MgAgInSe2S (Cm)

This crystal was built from MgAgInSe3 (Cm; itself a constructed crystal) by replacing 33.3% of the Se by S in an ordered pattern.

How was it computed?
VASP relaxed the cell in r2SCAN, with PBE PAW potentials (Mg, S, Se, Ag, In_d), a 450 eV cutoff, Gaussian smearing of 0.02 eV. That geometry also served for the hybrid HSE06 (VASP). A copy was also relaxed with PBEsol (VASP).

Computing times, on virtual CPUs of a shared AMD EPYC server
Method | k-points | One run
r2SCAN (VASP) | 7×5×7 | 4.8 min on 2 CPUs
PBEsol (VASP) | 7×5×7 | 2.5 min on 1 CPU
SCAN (VASP) | 7×5×7 | 11 min on 1 CPU
CAM-B3LYP (VASP) | 4×3×4 | 4.4 min on 16 CPUs
HSE06 (VASP) | 4×3×4 | 2.4 min on 16 CPUs
One run is the wall time to compute the 6-atom cell from scratch, at fixed geometry with those k-points, plus any analysis of its bands, orbitals and charges, which differs between methods.

The formation energy's elemental references include the S8 molecule.

Where are the atoms?
data_MgAgInSe2S
_symmetry_space_group_name_H-M 'Cm'
_symmetry_Int_Tables_number 8
_cell_length_a 13.894
_cell_length_b 4.158
_cell_length_c 5.998
_cell_angle_alpha 90
_cell_angle_beta 114.97
_cell_angle_gamma 90
loop_
_atom_site_label
_atom_site_fract_x
_atom_site_fract_y
_atom_site_fract_z
Mg1 0.3307 0 0.3361
S1 0.175 0 0.4358
Se1 0.4969 0 0.7387
Se2 0.8314 0 0.0889
Ag1 0.0115 0 0.0252
In1 0.6655 0 0.672

What does the calculation predict?
Property | r2SCAN | HSE06 | PBEsol
Band gap (eV) | 0.62 | 1.18 | 0.12
Formation energy (eV/atom) | −0.849 | n/a | −0.660
Volume per atom (Å³) | 26.18 | n/a | 25.68
Bulk modulus (GPa) | 53 | n/a | 54

In r2SCAN the gap is indirect; the valence edge is mainly Se p and Ag d. CAM-B3LYP typically makes a semiconductor's gap 2.5 eV too wide. The hybrid CAM-B3LYP in the program VASP disagrees on the band gap, giving 3.81 eV.

What is known of its stability?
At 0 K, PBEsol finds no imaginary vibration at the zone centre. Its r2SCAN energy of mixing from MgAgInSe3 and MgAgInS3 in the Cm structure is +12 meV/atom.